Relaxed structures: LaGaO3/La0.5Y0.5Al0.25Sc0.75O3 on SrTiO3(001)

Each layer is strained to the substrate's lattice, and an alloy is one ordered cell. In a superlattice, the layers' middles were held while the interfaces relaxed.

Bulk La0.5Y0.5Al0.25Sc0.75O3, strained in its (001) plane, started from a⁻a⁻c⁻ tilts (La0.5Y0.5Al0.25Sc0.75O3), relaxed in r2SCAN:
{"group": "P-1", "cell": {"a": 5.524, "b": 5.524, "c": 7.965, "alpha": 90.44, "beta": 90.54, "gamma": 90.0}, "sites": [["Al", "1a", 0, 0, 0], ["La", "2i", 0.4904, 0.9605, 0.2459], ["O", "2i", 0.0848, 0.9556, 0.7627], ["O", "2i", 0.1921, 0.7126, 0.0516], ["O", "2i", 0.1921, 0.6918, 0.4317], ["O", "2i", 0.2743, 0.2031, 0.0449], ["O", "2i", 0.304, 0.1948, 0.4511], ["O", "2i", 0.3858, 0.4846, 0.7514], ["Sc", "1b", 0, 0, 0.5], ["Sc", "1e", 0.5, 0.5, 0], ["Sc", "1h", 0.5, 0.5, 0.5], ["Y", "2i", 0.0123, 0.4499, 0.237]]}

A superlattice of the two layers (3 Al, 13 Ga, 18 La, 72 O, 8 Sc and 6 Y atoms), relaxed in r2SCAN:
120
Lattice="5.524 0 0 0 5.524 0 0.2085 -0.1708 47.1497" pbc="T T T"
Ga 2.75 2.737 0.03
Al 0.047 5.518 0.032
O 4.073 1.234 0.323
O 4.396 3.967 0.368
O 0.442 0.217 1.893
Y 5.488 2.5 1.854
O 2.212 2.805 1.914
La 2.831 5.307 1.903
O 4.508 3.777 3.414
O 3.843 1.015 3.608
Sc 2.808 2.73 3.954
Sc 0.029 5.494 3.971
O 1.727 4.418 4.326
O 1.089 1.681 4.494
La 2.761 0.169 5.985
O 3.442 2.634 5.971
Y 0.123 2.986 6.07
O 5.117 5.229 6.066
O 1.133 1.529 7.554
O 1.587 4.343 7.607
Sc 2.838 2.7 7.965
Al 0.076 5.462 7.965
O 4.088 1.057 8.323
O 4.543 3.871 8.375
O 0.562 0.168 9.855
Y 5.55 2.408 9.852
O 2.226 2.77 9.945
La 2.909 5.228 9.923
O 4.572 3.732 11.404
O 3.954 0.986 11.557
Sc 2.876 2.669 11.947
Sc 0.114 5.431 11.947
O 1.797 4.352 12.337
O 1.18 1.605 12.491
O 3.526 2.568 13.949
La 2.842 0.11 13.971
Y 0.201 2.929 14.042
O 5.189 5.17 14.039
O 1.209 1.471 15.515
O 1.662 4.283 15.57
Sc 2.912 2.642 15.929
Al 0.151 5.405 15.924
O 4.164 1.001 16.284
O 4.616 3.816 16.342
O 0.638 0.113 17.805
Y 0.1 2.356 17.813
O 2.303 2.713 17.91
La 2.986 5.174 17.888
O 4.661 3.669 19.379
O 4.035 0.943 19.517
Sc 2.947 2.62 19.916
Sc 0.198 5.381 19.877
O 1.897 4.324 20.269
O 1.249 1.565 20.444
O 3.555 2.527 21.946
O 5.274 5.125 21.924
La 2.909 0.061 21.955
Y 0.265 2.872 21.978
O 1.34 1.449 23.481
O 1.725 4.124 23.516
Ga 2.988 2.614 23.839
Ga 0.171 5.371 23.835
O 4.142 1.022 24.177
O 4.512 3.804 24.197
La 0.178 2.456 25.787
O 2.573 2.638 25.783
La 3.002 5.209 25.826
O 0.605 5.427 25.773
O 4.478 3.84 27.449
O 4.23 1.077 27.454
Ga 2.97 2.581 27.732
Ga 0.212 5.349 27.731
O 1.473 1.326 28.029
O 1.712 4.093 28.019
La 2.943 -0.058 29.678
O 3.355 2.541 29.674
La 0.238 2.705 29.671
O 5.35 5.299 29.674
O 1.458 1.345 31.325
O 1.721 4.107 31.325
Ga 2.97 2.591 31.613
Ga 0.208 5.353 31.613
O 4.22 1.075 31.902
O 4.483 3.837 31.902
O 0.593 -0.119 33.555
La 0.178 2.472 33.555
O 2.586 2.643 33.555
La 3.001 5.234 33.555
O 4.22 1.075 35.209
O 4.483 3.837 35.209
Ga 2.97 2.591 35.497
Ga 0.208 5.353 35.497
O 1.458 1.345 35.786
O 1.721 4.107 35.786
La 2.94 -0.051 37.44
O 3.355 2.54 37.44
La 0.239 2.711 37.44
O 5.348 5.302 37.44
O 1.449 1.355 39.104
O 1.731 4.117 39.107
Ga 2.971 2.592 39.393
Ga 0.208 5.354 39.396
O 4.211 1.067 39.684
O 4.492 3.828 39.686
O 0.587 -0.112 41.349
O 2.59 2.64 41.347
La 2.999 5.235 41.345
La 5.702 2.471 41.353
O 4.223 1.08 43.024
O 4.473 3.851 43.012
Ga 2.968 2.595 43.298
Ga 0.206 5.354 43.317
O 1.46 1.342 43.585
O 1.713 4.106 43.577
La 2.946 -0.05 45.219
O 3.353 2.56 45.254
La 0.239 2.716 45.257
O 5.359 5.283 45.299
O 1.437 1.328 46.843
O 1.736 4.159 46.877
